Relaxed structures from a DFT study of HF adsorbed on bare AlN(10-10)

They can include metastable forms and reference structures, such as a clean host or a free molecule. Learned potentials proposed many of the starting structures, and made any amorphous part.

A slab (Al48FHN48), relaxed in r2SCAN+rVV10 with the first 48 atoms held:
98
Lattice="10.556 0 0 -4.6852 8.7729 0 0 0 26" pbc="T T F"
N 8.3 0.931 5.001
N 0.482 2.393 5
N 3.22 3.856 5
N 5.958 5.318 5
N -1.861 6.78 5
N 0.877 8.242 5
Al 1.306 0.851 5.201
Al 4.044 2.313 5.201
Al 6.782 3.775 5.202
Al -1.037 5.237 5.201
Al 1.701 6.699 5.201
Al 4.439 8.161 5.201
Al 6.656 0.716 5.763
N 3.024 0.928 5.84
Al -1.162 2.178 5.763
N 5.762 2.39 5.841
Al 1.576 3.64 5.763
N -2.057 3.853 5.841
Al 4.313 5.102 5.763
N 0.681 5.315 5.84
Al -3.505 6.564 5.763
N 3.419 6.777 5.84
Al -0.767 8.026 5.763
N -4.399 8.239 5.84
N 6.92 0.221 7.64
N -0.898 1.683 7.64
N 1.84 3.146 7.64
N 4.577 4.608 7.64
N -3.241 6.07 7.64
N -0.503 7.532 7.64
Al -0.009 0.019 7.68
Al 2.728 1.482 7.68
Al 5.466 2.944 7.681
Al -2.352 4.406 7.681
Al 0.386 5.868 7.68
Al 3.123 7.33 7.68
Al 5.277 0.003 8.512
N 1.644 0.218 8.535
Al 8.015 1.465 8.512
N 4.381 1.681 8.535
Al 0.197 2.927 8.512
N 7.119 3.143 8.536
Al 2.934 4.389 8.512
N -0.699 4.605 8.535
Al 5.673 5.851 8.512
N 2.038 6.067 8.535
Al -2.146 7.314 8.512
N 4.777 7.529 8.535
Al 1.367 0.738 10.334
N 8.291 0.946 10.325
Al 4.107 2.192 10.344
N 0.472 2.413 10.324
Al 6.838 3.663 10.345
N 3.213 3.871 10.325
Al -0.976 5.125 10.344
N 5.95 5.344 10.325
Al 1.763 6.591 10.345
N -1.87 6.797 10.315
Al 4.504 8.042 10.343
N 0.86 8.263 10.325
Al 6.633 0.748 11.182
N 3.001 0.943 11.219
Al 9.368 2.219 11.17
N 5.745 2.413 11.219
Al 1.556 3.685 11.17
N 8.481 3.877 11.208
Al 4.3 5.139 11.182
N 0.671 5.344 11.208
Al -3.503 6.595 11.201
N 3.41 6.804 11.219
Al -0.793 8.042 11.201
N -4.398 8.267 11.219
N 6.932 0.199 13.023
Al 2.783 1.464 13.041
N -0.879 1.654 13.016
N 1.855 3.114 13.016
N 4.59 4.585 13.023
N -3.227 6.07 13.012
N -0.51 7.521 13.012
Al 5.846 8.738 13.042
Al 5.483 2.909 13.099
Al 8.204 4.391 13.084
Al 0.399 5.86 13.084
Al 3.144 7.297 13.099
Al 0.119 3.074 13.613
Al 5.21 0.102 13.668
Al 7.952 1.586 13.656
Al 2.87 4.51 13.656
Al 5.628 5.963 13.668
N 7.129 3.127 13.847
N -0.697 4.601 13.809
N 2.047 6.051 13.847
N 1.658 0.192 13.851
N 4.388 1.656 13.861
Al -2.127 7.281 13.935
N 4.794 7.51 13.861
H 1.543 0.407 14.844
F -1.983 7.008 15.574

A slab (Al48FHN48), relaxed in r2SCAN+rVV10 with the first 48 atoms held:
98
Lattice="10.556 0 0 -4.6852 8.7729 0 0 0 26" pbc="T T F"
N 8.3 0.931 5.001
N 0.482 2.393 5
N 3.22 3.856 5
N 5.958 5.318 5
N -1.861 6.78 5
N 0.877 8.242 5
Al 1.306 0.851 5.201
Al 4.044 2.313 5.201
Al 6.782 3.775 5.202
Al -1.037 5.237 5.201
Al 1.701 6.699 5.201
Al 4.439 8.161 5.201
Al 6.656 0.716 5.763
N 3.024 0.928 5.84
Al -1.162 2.178 5.763
N 5.762 2.39 5.841
Al 1.576 3.64 5.763
N -2.057 3.853 5.841
Al 4.313 5.102 5.763
N 0.681 5.315 5.84
Al -3.505 6.564 5.763
N 3.419 6.777 5.84
Al -0.767 8.026 5.763
N -4.399 8.239 5.84
N 6.92 0.221 7.64
N -0.898 1.683 7.64
N 1.84 3.146 7.64
N 4.577 4.608 7.64
N -3.241 6.07 7.64
N -0.503 7.532 7.64
Al -0.009 0.019 7.68
Al 2.728 1.482 7.68
Al 5.466 2.944 7.681
Al -2.352 4.406 7.681
Al 0.386 5.868 7.68
Al 3.123 7.33 7.68
Al 5.277 0.003 8.512
N 1.644 0.218 8.535
Al 8.015 1.465 8.512
N 4.381 1.681 8.535
Al 0.197 2.927 8.512
N 7.119 3.143 8.536
Al 2.934 4.389 8.512
N -0.699 4.605 8.535
Al 5.673 5.851 8.512
N 2.038 6.067 8.535
Al -2.146 7.314 8.512
N 4.777 7.529 8.535
Al 1.371 0.73 10.344
N 8.282 0.946 10.321
Al 4.112 2.196 10.345
N 0.473 2.412 10.321
Al 6.845 3.665 10.347
N 3.217 3.879 10.321
Al -0.981 5.132 10.336
N 5.96 5.343 10.327
Al 1.757 6.585 10.346
N -1.87 6.798 10.316
Al 4.498 8.04 10.344
N 0.855 8.255 10.326
Al 6.627 0.743 11.179
N 3.013 0.959 11.204
Al 9.374 2.202 11.163
N 5.756 2.418 11.219
Al 1.567 3.67 11.163
N -2.052 3.879 11.232
Al 4.307 5.142 11.179
N 0.656 5.326 11.232
Al -3.507 6.614 11.208
N 3.399 6.797 11.218
Al -0.807 8.056 11.208
N 6.138 8.265 11.203
N 6.92 0.189 13.02
N 9.654 1.651 12.995
N 1.869 3.131 12.995
N 4.604 4.59 13.02
N -3.213 6.07 13.021
N -0.518 7.509 13.021
Al 2.753 1.428 13.075
Al 5.486 2.909 13.099
Al 8.165 4.386 13.058
Al 0.425 5.889 13.058
Al 3.142 7.295 13.099
Al -4.663 8.742 13.075
Al 7.943 1.567 13.649
Al 2.89 4.506 13.649
Al 5.195 0.106 13.665
Al 0.202 2.918 13.651
Al 5.633 5.978 13.665
N 1.63 0.244 13.837
N 4.391 1.665 13.848
N 4.784 7.512 13.847
N 7.141 3.121 13.863
N -0.658 4.529 13.892
N 2.045 6.037 13.863
Al -2.202 7.42 13.953
H -0.845 4.879 14.836
F -1.831 6.725 15.451

A slab (Al48FHN48), relaxed in r2SCAN+rVV10 with the first 48 atoms held:
98
Lattice="10.556 0 0 -4.6852 8.7729 0 0 0 26" pbc="T T F"
N 8.3 0.931 5.001
N 0.482 2.393 5
N 3.22 3.856 5
N 5.958 5.318 5
N -1.861 6.78 5
N 0.877 8.242 5
Al 1.306 0.851 5.201
Al 4.044 2.313 5.201
Al 6.782 3.775 5.202
Al -1.037 5.237 5.201
Al 1.701 6.699 5.201
Al 4.439 8.161 5.201
Al 6.656 0.716 5.763
N 3.024 0.928 5.84
Al -1.162 2.178 5.763
N 5.762 2.39 5.841
Al 1.576 3.64 5.763
N -2.057 3.853 5.841
Al 4.313 5.102 5.763
N 0.681 5.315 5.84
Al -3.505 6.564 5.763
N 3.419 6.777 5.84
Al -0.767 8.026 5.763
N -4.399 8.239 5.84
N 6.92 0.221 7.64
N -0.898 1.683 7.64
N 1.84 3.146 7.64
N 4.577 4.608 7.64
N -3.241 6.07 7.64
N -0.503 7.532 7.64
Al -0.009 0.019 7.68
Al 2.728 1.482 7.68
Al 5.466 2.944 7.681
Al -2.352 4.406 7.681
Al 0.386 5.868 7.68
Al 3.123 7.33 7.68
Al 5.277 0.003 8.512
N 1.644 0.218 8.535
Al 8.015 1.465 8.512
N 4.381 1.681 8.535
Al 0.197 2.927 8.512
N 7.119 3.143 8.536
Al 2.934 4.389 8.512
N -0.699 4.605 8.535
Al 5.673 5.851 8.512
N 2.038 6.067 8.535
Al -2.146 7.314 8.512
N 4.777 7.529 8.535
Al 1.374 0.734 10.345
N 8.29 0.95 10.321
Al 4.107 2.203 10.346
N 0.48 2.417 10.321
Al 6.837 3.67 10.337
N 3.222 3.881 10.326
Al -0.981 5.123 10.346
N 5.948 5.336 10.316
Al 1.76 6.578 10.345
N -1.883 6.792 10.326
Al 4.503 8.041 10.344
N 0.859 8.257 10.321
Al 6.635 0.74 11.163
N 3.018 0.956 11.219
Al -1.171 2.208 11.163
N 5.766 2.417 11.232
Al 1.569 3.68 11.179
N 8.474 3.864 11.232
Al 4.311 5.152 11.208
N 0.661 5.335 11.219
Al 7.011 6.594 11.208
N 3.4 6.803 11.203
Al -0.797 8.054 11.179
N -4.411 8.269 11.203
N 6.915 0.189 12.995
N -0.869 1.67 12.995
N 1.866 3.128 13.02
N 4.605 4.608 13.021
N 7.299 6.047 13.021
N -0.503 7.5 13.02
Al 2.747 1.447 13.099
Al 5.427 2.924 13.059
Al -2.314 4.427 13.059
Al 0.404 5.833 13.099
Al 3.154 7.28 13.074
Al 5.886 8.739 13.074
Al 5.205 0.106 13.649
Al 0.152 3.045 13.649
Al 8.021 1.454 13.652
Al 2.895 4.516 13.664
Al -2.229 7.417 13.665
N 1.653 0.203 13.848
N 2.046 6.05 13.847
N 4.762 7.556 13.837
N 4.402 1.66 13.863
N 7.161 3.064 13.892
N -0.693 4.576 13.863
Al 5.615 5.959 13.953
H 6.974 3.414 14.836
F 5.987 5.261 15.45

A slab (Al48FHN48), relaxed in r2SCAN+rVV10 with the first 48 atoms held:
98
Lattice="10.556 0 0 -4.6852 8.7729 0 0 0 26" pbc="T T F"
N 8.3 0.931 5.001
N 0.482 2.393 5
N 3.22 3.856 5
N 5.958 5.318 5
N -1.861 6.78 5
N 0.877 8.242 5
Al 1.306 0.851 5.201
Al 4.044 2.313 5.201
Al 6.782 3.775 5.202
Al -1.037 5.237 5.201
Al 1.701 6.699 5.201
Al 4.439 8.161 5.201
Al 6.656 0.716 5.763
N 3.024 0.928 5.84
Al -1.162 2.178 5.763
N 5.762 2.39 5.841
Al 1.576 3.64 5.763
N -2.057 3.853 5.841
Al 4.313 5.102 5.763
N 0.681 5.315 5.84
Al -3.505 6.564 5.763
N 3.419 6.777 5.84
Al -0.767 8.026 5.763
N -4.399 8.239 5.84
N 6.92 0.221 7.64
N -0.898 1.683 7.64
N 1.84 3.146 7.64
N 4.577 4.608 7.64
N -3.241 6.07 7.64
N -0.503 7.532 7.64
Al -0.009 0.019 7.68
Al 2.728 1.482 7.68
Al 5.466 2.944 7.681
Al -2.352 4.406 7.681
Al 0.386 5.868 7.68
Al 3.123 7.33 7.68
Al 5.277 0.003 8.512
N 1.644 0.218 8.535
Al 8.015 1.465 8.512
N 4.381 1.681 8.535
Al 0.197 2.927 8.512
N 7.119 3.143 8.536
Al 2.934 4.389 8.512
N -0.699 4.605 8.535
Al 5.673 5.851 8.512
N 2.038 6.067 8.535
Al -2.146 7.314 8.512
N 4.777 7.529 8.535
Al 1.365 0.729 10.345
N 8.278 0.944 10.326
Al 4.108 2.192 10.344
N 0.464 2.408 10.321
Al 6.849 3.658 10.345
N 3.21 3.874 10.321
Al -0.973 5.127 10.346
N 5.955 5.341 10.321
Al 1.757 6.595 10.336
N -1.859 6.806 10.326
Al 4.495 8.047 10.346
N 0.867 8.261 10.316
Al 6.616 0.745 11.208
N 3.005 0.955 11.203
Al 9.364 2.205 11.179
N 5.75 2.421 11.204
Al 1.555 3.664 11.163
N -2.062 3.881 11.219
Al 4.304 5.133 11.163
N 0.686 5.342 11.232
Al -3.511 6.604 11.179
N 3.394 6.788 11.232
Al -0.769 8.076 11.208
N 6.136 8.259 11.218
N 6.904 0.199 13.021
N 9.658 1.652 13.02
N 1.835 3.114 12.995
N 4.606 4.594 12.995
N -3.215 6.052 13.02
N -0.475 7.533 13.021
Al 2.759 1.431 13.075
Al 5.491 2.89 13.075
Al -2.333 4.371 13.099
Al 0.346 5.848 13.058
Al 3.162 7.352 13.058
Al -4.677 8.757 13.099
Al 0.124 3.03 13.649
Al 5.627 5.969 13.648
Al 7.932 1.569 13.664
Al 2.94 4.379 13.652
Al -2.186 7.44 13.665
N 1.651 0.201 13.847
N 4.367 1.708 13.838
N 7.129 3.127 13.847
N -0.678 4.584 13.863
N 2.08 5.989 13.891
N 4.782 7.501 13.863
Al 5.22 0.111 13.954
H 1.894 6.339 14.835
F 0.907 8.186 15.45
